Relaxed structures from a DFT study of In on Al's site at the I1 stacking fault on (0001) in AlN (P63mc)

They can include metastable forms and reference structures, such as a clean host or a free molecule. Learned potentials proposed many of the starting structures, and made any amorphous part.

A guest at one site (Al131InN132), relaxed in r2SCAN:
264
Lattice="9.3213 -5.3817 0 0 10.7633 0 -1.5536 0.8969 27.4203" pbc="T T T"
N 4.661 -2.691 1.885
N 7.768 -2.691 1.887
N 0.001 0 1.885
N 3.108 0 1.884
N 6.215 0 1.885
N 1.554 2.69 1.885
N 4.661 2.691 1.885
N 7.768 2.691 1.887
N 0.001 5.381 1.886
N 3.108 5.382 1.887
N 6.215 5.381 1.886
N 1.554 8.072 1.885
Al 7.769 -4.485 2.476
Al 3.108 -1.794 2.475
Al 6.215 -1.794 2.475
Al 1.554 0.897 2.475
Al 4.661 0.897 2.475
Al 7.768 0.897 2.476
Al 0.001 3.587 2.476
Al 3.108 3.587 2.475
Al 6.214 3.587 2.476
Al 1.554 6.279 2.476
Al 4.661 6.279 2.476
Al 0.001 8.97 2.475
N 7.769 -4.485 4.372
N 3.108 -1.794 4.371
N 6.215 -1.794 4.372
N 1.554 0.897 4.372
N 4.661 0.897 4.371
N 7.768 0.897 4.372
N 0.001 3.587 4.372
N 3.107 3.587 4.372
N 6.214 3.587 4.372
N 1.554 6.279 4.372
N 4.661 6.279 4.372
N 0.001 8.97 4.372
Al 4.661 -2.691 4.962
Al 7.769 -2.691 4.962
Al 0.001 0 4.963
Al 3.108 0 4.962
Al 6.214 0 4.962
Al 1.554 2.69 4.963
Al 4.661 2.69 4.962
Al 7.769 2.691 4.962
Al 0.001 5.381 4.962
Al 3.108 5.381 4.962
Al 6.215 5.382 4.962
Al 1.554 8.073 4.962
N 4.661 -2.691 6.858
N 7.769 -2.691 6.858
N 0.001 0 6.859
N 3.107 0 6.859
N 6.214 0 6.858
N 1.554 2.69 6.859
N 4.66 2.69 6.858
N 7.769 2.691 6.858
N 0.001 5.381 6.858
N 3.108 5.381 6.858
N 6.215 5.382 6.858
N 1.554 8.073 6.858
Al 7.769 -4.485 7.45
Al 3.108 -1.794 7.45
Al 6.215 -1.794 7.447
Al 1.554 0.897 7.45
Al 4.661 0.896 7.45
Al 7.768 0.897 7.447
Al 0.001 3.587 7.45
Al 3.107 3.587 7.45
Al 6.214 3.587 7.447
Al 1.554 6.279 7.447
Al 4.661 6.278 7.447
Al 0 8.97 7.45
N 7.768 -4.486 9.346
N 3.108 -1.794 9.347
N 6.216 -1.795 9.342
N 1.554 0.897 9.346
N 4.661 0.896 9.346
N 7.768 0.897 9.342
N 0.001 3.588 9.346
N 3.107 3.588 9.346
N 6.214 3.587 9.342
N 1.554 6.28 9.342
N 4.661 6.278 9.342
N 0 8.97 9.346
Al 4.663 -2.692 9.933
Al 7.768 -2.691 9.935
Al 0.001 0 9.938
Al 3.107 0 9.938
Al 6.216 -0.002 9.933
Al 1.554 2.689 9.938
Al 4.661 2.691 9.935
Al 7.766 2.69 9.933
Al 0.001 5.384 9.933
Al 3.107 5.384 9.933
Al 6.213 5.38 9.933
Al 1.554 8.072 9.935
N 4.666 -2.692 11.828
N 7.769 -2.691 11.832
N 0.002 0 11.837
N 3.106 0 11.837
N 6.218 -0.004 11.828
N 1.554 2.689 11.837
N 4.66 2.69 11.832
N 7.763 2.689 11.828
N 0.002 5.386 11.828
N 3.106 5.386 11.828
N 6.211 5.378 11.828
N 1.554 8.073 11.832
Al 3.113 -1.798 12.417
Al 6.216 -1.795 12.426
Al 1.554 0.897 12.435
Al 4.667 0.894 12.417
Al 7.768 0.897 12.423
Al 0 3.594 12.417
Al 3.108 3.594 12.417
Al 6.213 3.586 12.426
Al 1.554 6.28 12.426
Al 4.661 6.278 12.423
Al 7.762 6.275 12.417
Al -0.005 8.965 12.417
N 6.215 -1.794 14.339
N 4.675 0.891 14.321
N 7.768 0.897 14.331
N -0.002 3.603 14.321
N 3.11 3.603 14.321
N 6.214 3.587 14.339
N 1.554 6.279 14.339
N 4.661 6.278 14.331
N 7.754 6.273 14.321
N -0.011 8.959 14.321
N 3.119 8.959 14.321
N 1.554 0.897 14.366
Al 4.66 -0.897 14.939
Al 7.764 -0.892 14.942
Al -0.031 1.812 14.912
Al 3.139 1.812 14.912
Al 6.221 1.794 14.942
Al 1.554 4.483 14.939
Al 4.665 4.49 14.942
Al 7.769 4.485 14.939
Al -0.003 7.169 14.942
Al 3.11 7.169 14.942
Al 6.208 7.176 14.942
Al 1.554 9.83 14.912
N 4.651 -0.892 16.846
N 7.745 -0.876 16.843
N 6.244 1.803 16.843
N -0.165 1.889 16.78
N 3.272 1.889 16.78
N 1.554 4.473 16.846
N 4.684 4.506 16.843
N 7.778 4.49 16.846
N -0.006 7.144 16.843
N 3.114 7.144 16.843
N 6.184 7.185 16.843
N 1.554 9.675 16.78
Al 6.207 -1.79 17.436
In 1.553 0.897 17.439
Al 4.706 0.906 17.439
Al 7.768 0.897 17.444
Al -0.031 3.622 17.439
Al 3.138 3.622 17.439
Al 6.222 3.592 17.436
Al 1.554 6.27 17.436
Al 4.661 6.278 17.444
Al 7.723 6.288 17.439
Al -0.014 8.925 17.439
Al 3.122 8.925 17.439
N 7.768 -4.481 19.344
N 6.211 -1.792 19.341
N 4.661 0.901 19.344
N 7.768 0.897 19.345
N -0.003 3.586 19.344
N 3.111 3.586 19.344
N 6.218 3.59 19.341
N 1.554 6.274 19.341
N 4.661 6.278 19.345
N 0.004 8.967 19.344
N 3.104 8.967 19.344
N 1.554 0.897 19.552
Al 6.211 -3.585 19.939
Al 4.657 -0.895 19.937
Al 7.764 -0.896 19.939
Al 6.218 1.796 19.939
Al 1.554 4.48 19.937
Al 4.665 4.486 19.939
Al 7.772 4.487 19.937
Al 0.001 7.171 19.939
Al 3.107 7.171 19.939
Al -0.022 1.806 19.988
Al 3.13 1.806 19.988
Al 1.554 9.84 19.988
N 6.212 -3.587 21.838
N 4.659 -0.896 21.838
N 7.766 -0.896 21.838
N 6.217 1.795 21.838
N 1.554 4.482 21.838
N 4.663 4.486 21.838
N 7.77 4.485 21.838
N 0 7.173 21.838
N 3.108 7.173 21.838
N -0.016 1.803 21.874
N 3.124 1.803 21.874
N 1.554 9.847 21.874
Al 6.214 -1.794 22.431
Al 1.554 0.897 22.425
Al 4.67 0.895 22.444
Al 7.768 0.897 22.431
Al -0.003 3.596 22.444
Al 3.111 3.596 22.444
Al 6.215 3.588 22.431
Al 1.554 6.278 22.431
Al 4.661 6.278 22.431
Al 7.76 6.277 22.444
Al -0.005 8.963 22.444
Al 3.113 8.963 22.444
N 3.112 -1.797 24.337
N 6.216 -1.795 24.329
N 1.554 0.897 24.328
N 4.666 0.894 24.337
N 7.768 0.897 24.329
N 0 3.593 24.337
N 3.108 3.593 24.337
N 6.214 3.587 24.329
N 1.554 6.279 24.329
N 4.661 6.278 24.329
N 7.764 6.276 24.337
N -0.004 8.967 24.337
Al 6.213 -3.587 24.924
Al 1.554 -0.897 24.919
Al 4.664 -0.899 24.927
Al 7.767 -0.896 24.924
Al 0.001 1.794 24.918
Al 3.107 1.794 24.919
Al 6.217 1.794 24.924
Al 1.554 4.487 24.927
Al 4.663 4.486 24.924
Al 7.766 4.483 24.927
Al 0 7.173 24.924
Al 3.108 7.173 24.924
N 6.214 -3.587 26.82
N 1.554 -0.898 26.817
N 4.662 -0.898 26.821
N 7.767 -0.897 26.82
N 0 1.794 26.817
N 3.108 1.794 26.817
N 6.216 1.794 26.82
N 1.554 4.485 26.821
N 4.662 4.485 26.82
N 7.767 4.484 26.821
N 0.001 7.174 26.82
N 3.108 7.174 26.82
Al 3.107 -1.794 27.409
Al 6.215 -1.794 27.412
Al -1.553 0.897 27.409
Al 1.554 0.897 27.407
Al 4.661 0.897 27.409
Al 0 3.587 27.409
Al 3.108 3.587 27.409
Al 6.215 3.588 27.412
Al -1.553 6.278 27.411
Al 1.554 6.278 27.412
Al 4.661 6.278 27.411
Al 0.001 8.969 27.409

A guest at one site (Al131InN132), relaxed in r2SCAN:
264
Lattice="9.3213 -5.3817 0 0 10.7633 0 -1.5536 0.8969 27.4203" pbc="T T T"
Al 3.13 -0.012 0.039
Al 1.554 2.717 0.039
Al 9.299 5.369 0.039
N 4.663 -2.692 1.889
N 7.77 -2.692 1.89
N 3.124 -0.009 1.925
N 6.217 -0.001 1.889
N 1.554 2.71 1.925
N 4.659 2.69 1.89
N 7.766 2.69 1.889
N 0 5.384 1.889
N 3.108 5.384 1.889
N 6.212 5.381 1.889
N 1.554 8.075 1.89
N -0.016 10.754 1.925
Al 6.215 -1.794 2.482
Al 1.554 0.897 2.476
Al 4.669 0.899 2.495
Al 7.768 0.897 2.482
Al -0.005 3.595 2.495
Al 3.113 3.595 2.495
Al 6.214 3.588 2.482
Al 1.554 6.28 2.482
Al 4.661 6.279 2.482
Al 7.76 6.28 2.495
Al -0.003 8.962 2.495
Al 3.11 8.962 2.495
N 7.763 -4.482 4.388
N 6.213 -1.793 4.38
N 1.554 0.897 4.38
N 4.665 0.9 4.388
N 7.768 0.897 4.38
N -0.004 3.591 4.388
N 3.112 3.591 4.388
N 6.215 3.588 4.38
N 1.554 6.278 4.38
N 4.661 6.279 4.38
N 0 8.964 4.388
N 3.107 8.965 4.388
Al 4.662 -2.692 4.975
Al 7.765 -2.689 4.978
Al 0 0 4.97
Al 3.107 0 4.97
Al 6.216 0 4.975
Al 1.554 2.691 4.97
Al 4.663 2.692 4.978
Al 7.766 2.69 4.975
Al 0 5.384 4.975
Al 3.108 5.384 4.975
Al 6.212 5.381 4.975
Al 1.554 8.07 4.978
N 4.662 -2.691 6.871
N 7.767 -2.69 6.872
N 0 0 6.868
N 3.107 0 6.868
N 6.215 -0.001 6.871
N 1.554 2.691 6.868
N 4.662 2.691 6.872
N 7.767 2.69 6.871
N 0 5.383 6.871
N 3.107 5.383 6.871
N 6.213 5.381 6.871
N 1.554 8.072 6.872
Al 7.768 -4.485 7.46
Al 3.108 -1.793 7.46
Al 6.214 -1.794 7.463
Al 1.554 0.897 7.458
Al 4.661 0.897 7.46
Al 7.768 0.897 7.463
Al 0 3.588 7.46
Al 3.107 3.588 7.46
Al 6.214 3.588 7.463
Al 1.554 6.279 7.463
Al 4.661 6.279 7.463
Al 0 8.97 7.46
N 7.768 -4.485 9.356
N 3.107 -1.794 9.356
N 6.214 -1.794 9.358
N 1.553 0.897 9.355
N 4.661 0.897 9.356
N 7.768 0.897 9.358
N 0 3.588 9.356
N 3.107 3.588 9.356
N 6.214 3.588 9.358
N 1.554 6.278 9.358
N 4.661 6.279 9.358
N 0 8.97 9.356
Al 4.66 -2.69 9.948
Al 7.768 -2.691 9.947
Al 0 0 9.947
Al 3.107 0 9.947
Al 6.214 0 9.948
Al 1.553 2.691 9.947
Al 4.66 2.691 9.947
Al 7.768 2.691 9.948
Al 0 5.381 9.948
Al 3.107 5.381 9.948
Al 6.215 5.382 9.948
Al 1.553 8.073 9.947
N 4.66 -2.69 11.844
N 7.768 -2.691 11.844
N 0 0 11.843
N 3.107 0 11.843
N 6.214 0 11.844
N 1.553 2.691 11.843
N 4.66 2.691 11.843
N 7.768 2.691 11.844
N 0 5.381 11.844
N 3.107 5.381 11.844
N 6.215 5.382 11.844
N 1.553 8.073 11.843
Al 7.768 -4.484 12.435
Al 3.107 -1.793 12.434
Al 6.214 -1.794 12.435
Al 1.553 0.897 12.435
Al 4.66 0.897 12.434
Al 7.768 0.897 12.434
Al 0 3.587 12.435
Al 3.107 3.588 12.435
Al 6.214 3.588 12.434
Al 1.554 6.278 12.434
Al 4.661 6.279 12.434
Al 0 8.97 12.435
N 7.768 -4.484 14.344
N 3.106 -1.793 14.343
N 6.215 -1.794 14.344
N 1.553 0.897 14.344
N 4.66 0.897 14.343
N 7.768 0.896 14.343
N 0 3.587 14.344
N 3.107 3.588 14.344
N 6.215 3.588 14.343
N 1.554 6.278 14.343
N 4.661 6.279 14.343
N 0 8.97 14.344
Al 6.215 -3.588 14.947
Al 1.554 -0.896 14.947
Al 4.66 -0.897 14.944
Al 7.768 -0.897 14.947
Al 0 1.794 14.948
Al 3.106 1.794 14.947
Al 6.214 1.794 14.945
Al 1.553 4.485 14.947
Al 4.661 4.485 14.944
Al 7.768 4.485 14.947
Al 0 7.176 14.944
Al 3.107 7.176 14.945
N 6.215 -3.588 16.843
N 1.554 -0.896 16.843
N 4.661 -0.897 16.838
N 7.769 -0.897 16.843
N 0 1.794 16.845
N 3.106 1.793 16.843
N 6.214 1.794 16.839
N 1.552 4.485 16.843
N 4.661 4.485 16.838
N 7.767 4.486 16.843
N 0 7.176 16.838
N 3.107 7.176 16.839
Al 7.768 -4.484 17.437
Al 3.109 -1.794 17.43
Al 6.213 -1.793 17.429
Al 1.553 0.898 17.437
Al 4.662 0.896 17.43
Al 7.768 0.899 17.43
Al 0 3.587 17.437
Al 3.108 3.589 17.429
Al 6.212 3.588 17.43
Al 1.553 6.28 17.43
Al 4.659 6.278 17.43
Al 0 8.968 17.429
N 7.768 -4.484 19.337
N 3.11 -1.795 19.325
N 6.211 -1.792 19.323
N 1.553 0.897 19.337
N 4.663 0.895 19.325
N 7.768 0.901 19.325
N 0 3.587 19.337
N 3.11 3.59 19.323
N 6.211 3.587 19.325
N 1.553 6.282 19.325
N 4.658 6.277 19.325
N 0 8.966 19.323
Al 6.207 -3.584 19.913
Al 4.66 -0.896 19.922
Al 7.761 -0.892 19.913
Al 0 1.794 19.934
Al 3.114 1.798 19.913
Al 6.214 1.794 19.919
Al 1.56 4.49 19.913
Al 4.661 4.485 19.922
Al 7.767 4.477 19.913
Al 0 7.175 19.922
Al 3.107 7.176 19.919
Al 1.554 9.859 19.913
N 4.66 -0.896 21.822
N 7.755 -0.886 21.804
N 0 1.794 21.848
N 3.123 1.801 21.804
N 6.214 1.794 21.814
N 1.567 4.495 21.804
N 4.662 4.486 21.822
N 7.766 4.468 21.804
N 0 7.175 21.822
N 3.107 7.176 21.814
N 6.199 7.182 21.804
N 1.556 9.85 21.804
Al 6.215 -1.794 22.411
Al 1.585 0.879 22.38
Al 4.668 0.897 22.413
Al 7.765 0.903 22.413
Al 0 3.624 22.38
Al 3.107 3.588 22.411
Al 6.211 3.583 22.413
Al 1.557 6.285 22.413
Al 4.654 6.278 22.413
Al 7.736 6.261 22.38
Al 0 8.97 22.411
Al 3.111 8.964 22.413
N 1.719 0.802 24.249
N 0 3.779 24.249
N 7.603 6.184 24.249
N 6.224 -1.799 24.317
N 4.691 0.888 24.314
N 7.761 0.928 24.314
N 3.098 3.583 24.317
N 6.191 3.567 24.314
N 1.561 6.31 24.314
N 4.631 6.269 24.314
N 3.131 8.949 24.314
N 0 8.981 24.317
Al 4.668 -0.901 24.909
Al 7.754 -0.853 24.91
In 0 1.795 24.91
Al 3.152 1.785 24.91
Al 6.214 1.794 24.916
Al 1.568 4.529 24.91
Al 4.653 4.481 24.909
Al 7.737 4.451 24.91
Al 0 7.185 24.909
Al 3.107 7.176 24.916
Al 6.169 7.166 24.91
Al 1.585 9.833 24.91
N 1.557 -0.895 26.815
N 4.664 -0.899 26.813
N 7.771 -0.894 26.815
N 3.108 1.79 26.815
N 6.214 1.794 26.817
N 1.55 4.487 26.815
N 4.657 4.483 26.813
N 7.764 4.487 26.815
N 0 7.18 26.813
N 3.107 7.176 26.817
N 6.214 7.172 26.815
N 0 1.794 27.023
Al 3.112 -1.795 27.41
Al 6.218 -1.796 27.409
Al 4.664 0.894 27.41
Al 3.104 3.586 27.409
Al 6.21 3.586 27.41
Al -1.553 6.283 27.41
Al 1.553 6.283 27.41
Al 4.657 6.276 27.41
Al 0 8.974 27.409

A guest at one site (Al131InN132), relaxed in r2SCAN:
264
Lattice="9.3213 -5.3817 0 0 10.7633 0 -1.5536 0.8969 27.4203" pbc="T T T"
N 4.658 -2.689 1.883
N 7.765 -2.692 1.885
N 3.108 0.004 1.885
N 6.215 0 1.887
N 1.558 2.689 1.885
N 4.665 2.693 1.883
N 7.772 2.689 1.885
N 0.001 5.378 1.883
N 3.108 5.382 1.887
N 6.215 5.386 1.885
N 1.551 8.07 1.885
N 0.001 0 2.093
Al 7.746 -4.472 2.529
Al 3.104 -1.792 2.479
Al 6.211 -1.792 2.481
Al 1.577 0.91 2.529
Al 4.665 0.9 2.481
Al 7.769 0.893 2.481
Al 0.001 3.584 2.479
Al 3.112 3.59 2.481
Al 6.219 3.59 2.479
Al 1.554 6.274 2.481
Al 4.658 6.282 2.481
Al 0.001 8.944 2.529
N 7.752 -4.475 4.416
N 3.106 -1.793 4.38
N 6.213 -1.792 4.38
N 1.57 0.906 4.416
N 4.663 0.898 4.379
N 7.768 0.895 4.379
N 0.001 3.586 4.38
N 3.11 3.589 4.38
N 6.217 3.589 4.38
N 1.554 6.276 4.38
N 4.659 6.28 4.379
N 0.001 8.951 4.416
Al 4.66 -2.69 4.973
Al 7.765 -2.683 4.986
Al 0.001 0 4.967
Al 3.116 -0.001 4.986
Al 6.215 0 4.973
Al 1.557 2.699 4.986
Al 4.662 2.691 4.973
Al 7.763 2.684 4.986
Al 0.001 5.381 4.973
Al 3.108 5.382 4.973
Al 6.206 5.38 4.986
Al 1.559 8.066 4.986
N 4.662 -2.691 6.871
N 7.768 -2.686 6.879
N 0 0 6.87
N 3.112 -0.002 6.879
N 6.215 0 6.87
N 1.554 2.696 6.879
N 4.66 2.69 6.871
N 7.764 2.688 6.879
N 0 5.383 6.871
N 3.108 5.382 6.87
N 6.21 5.379 6.879
N 1.558 8.07 6.879
Al 7.768 -4.485 7.46
Al 3.11 -1.795 7.469
Al 6.213 -1.793 7.466
Al 1.554 0.897 7.46
Al 4.663 0.898 7.466
Al 7.768 0.895 7.466
Al 0 3.591 7.469
Al 3.109 3.589 7.466
Al 6.212 3.586 7.469
Al 1.554 6.277 7.466
Al 4.659 6.279 7.466
Al 0 8.97 7.46
N 7.768 -4.485 9.359
N 3.108 -1.794 9.363
N 6.213 -1.793 9.362
N 1.554 0.897 9.359
N 4.662 0.898 9.362
N 7.768 0.895 9.362
N 0 3.589 9.363
N 3.109 3.588 9.362
N 6.214 3.587 9.363
N 1.554 6.277 9.362
N 4.66 6.279 9.362
N 0 8.969 9.359
Al 0 0 9.949
Al 4.661 -2.691 9.954
Al 7.768 -2.691 9.951
Al 3.107 0 9.951
Al 6.215 0 9.953
Al 1.554 2.69 9.951
Al 4.661 2.691 9.954
Al 7.769 2.691 9.951
Al 0 5.382 9.954
Al 3.108 5.382 9.953
Al 6.215 5.382 9.951
Al 1.553 8.072 9.951
N 4.661 -2.691 11.849
N 7.768 -2.691 11.847
N 0 0 11.846
N 3.107 0 11.847
N 6.215 0 11.849
N 1.554 2.691 11.847
N 4.661 2.691 11.849
N 7.768 2.691 11.847
N 0 5.382 11.849
N 3.108 5.382 11.849
N 6.215 5.382 11.847
N 1.554 8.072 11.847
Al 7.768 -4.485 12.438
Al 3.107 -1.794 12.438
Al 6.215 -1.794 12.439
Al 1.554 0.897 12.438
Al 4.661 0.897 12.439
Al 7.768 0.897 12.439
Al 0 3.587 12.438
Al 3.107 3.588 12.439
Al 6.215 3.588 12.438
Al 1.554 6.279 12.439
Al 4.661 6.278 12.439
Al 0 8.97 12.438
N 7.768 -4.485 14.347
N 3.107 -1.794 14.348
N 6.215 -1.794 14.348
N 1.554 0.897 14.347
N 4.661 0.897 14.348
N 7.768 0.897 14.348
N 0 3.587 14.347
N 3.107 3.588 14.348
N 6.215 3.588 14.347
N 1.554 6.279 14.348
N 4.662 6.278 14.348
N 0 8.97 14.347
Al 3.107 1.794 14.95
Al 0 7.176 14.95
Al 6.215 -3.588 14.951
Al 1.554 -0.897 14.95
Al 4.661 -0.897 14.95
Al 7.768 -0.897 14.951
Al 0 1.794 14.951
Al 6.214 1.794 14.95
Al 1.553 4.485 14.95
Al 4.661 4.485 14.951
Al 7.768 4.485 14.951
Al 3.108 7.175 14.95
N 6.215 -3.588 16.847
N 1.553 -0.897 16.846
N 4.662 -0.897 16.845
N 7.768 -0.898 16.846
N 0 1.794 16.846
N 3.107 1.793 16.845
N 6.214 1.795 16.845
N 1.553 4.485 16.845
N 4.662 4.485 16.846
N 7.768 4.485 16.846
N 0.001 7.176 16.845
N 3.108 7.175 16.845
Al 7.768 -4.485 17.438
Al 3.108 -1.794 17.434
Al 6.215 -1.795 17.437
Al 1.553 0.897 17.437
Al 4.661 0.897 17.434
Al 7.768 0.897 17.434
Al 0.001 3.587 17.437
Al 3.107 3.588 17.434
Al 6.215 3.588 17.437
Al 1.554 6.279 17.434
Al 4.662 6.279 17.437
Al 0 8.97 17.437
N 7.768 -4.485 19.336
N 3.108 -1.794 19.328
N 6.214 -1.795 19.334
N 1.553 0.898 19.334
N 4.661 0.897 19.33
N 7.768 0.897 19.328
N 0.001 3.587 19.334
N 3.108 3.588 19.328
N 6.216 3.588 19.334
N 1.554 6.279 19.33
N 4.662 6.28 19.334
N -0.001 8.97 19.334
Al 6.215 -3.588 19.927
Al 1.555 -0.898 19.92
Al 4.659 -0.896 19.921
Al 7.768 -0.895 19.92
Al 0 1.794 19.927
Al 3.109 1.795 19.921
Al 6.215 1.792 19.921
Al 1.556 4.485 19.921
Al 4.66 4.484 19.92
Al 7.768 4.486 19.928
Al 0 7.174 19.921
Al 3.106 7.177 19.921
N 6.215 -3.588 21.828
N 1.557 -0.898 21.814
N 4.658 -0.896 21.816
N 7.768 -0.893 21.814
N 0 1.794 21.828
N 3.11 1.796 21.816
N 6.215 1.791 21.816
N 1.557 4.486 21.816
N 4.658 4.483 21.814
N 7.768 4.485 21.828
N 0 7.172 21.816
N 3.105 7.178 21.816
Al 7.768 -4.485 22.424
Al 3.108 -1.794 22.412
Al 6.214 -1.786 22.403
Al 1.561 0.894 22.403
Al 4.661 0.897 22.409
Al 7.768 0.898 22.412
Al 0.001 3.596 22.403
Al 3.107 3.588 22.412
Al 6.208 3.583 22.403
Al 1.554 6.279 22.409
Al 4.654 6.275 22.403
Al 0.007 8.965 22.404
N 7.768 -4.484 24.339
N 3.109 -1.794 24.312
N 6.213 -1.777 24.295
N 1.57 0.891 24.295
N 4.661 0.897 24.305
N 7.768 0.898 24.312
N 0.003 3.605 24.295
N 3.107 3.587 24.312
N 6.202 3.578 24.295
N 1.554 6.279 24.305
N 4.646 6.273 24.295
N 0.014 8.959 24.295
Al 6.183 -3.569 24.871
Al 1.554 -0.896 24.902
Al 4.658 -0.891 24.904
Al 7.768 -0.897 24.902
Al 0.032 1.812 24.87
Al 3.115 1.795 24.904
Al 6.212 1.788 24.904
Al 7.768 4.449 24.871
Al 1.558 4.491 24.904
Al 4.662 4.485 24.902
Al 0.004 7.17 24.904
Al 3.101 7.176 24.904
N 6.05 -3.492 26.74
N 0.166 1.89 26.74
N 7.769 4.294 26.74
N 1.545 -0.891 26.808
N 4.638 -0.875 26.805
N 7.769 -0.908 26.808
N 3.138 1.804 26.805
N 6.208 1.763 26.805
N 1.578 4.506 26.805
N 4.671 4.49 26.808
N 0.008 7.145 26.805
N 3.078 7.185 26.805
Al 3.1 -1.789 27.399
Al 6.184 -1.759 27.401
In -1.553 0.898 27.401
Al 1.599 0.907 27.401
Al 4.661 0.897 27.406
Al 6.201 3.544 27.401
Al 0.032 3.622 27.401
Al 3.115 3.592 27.399
Al -1.553 6.27 27.399
Al 1.554 6.279 27.406
Al 4.617 6.289 27.401
Al 0.015 8.926 27.401
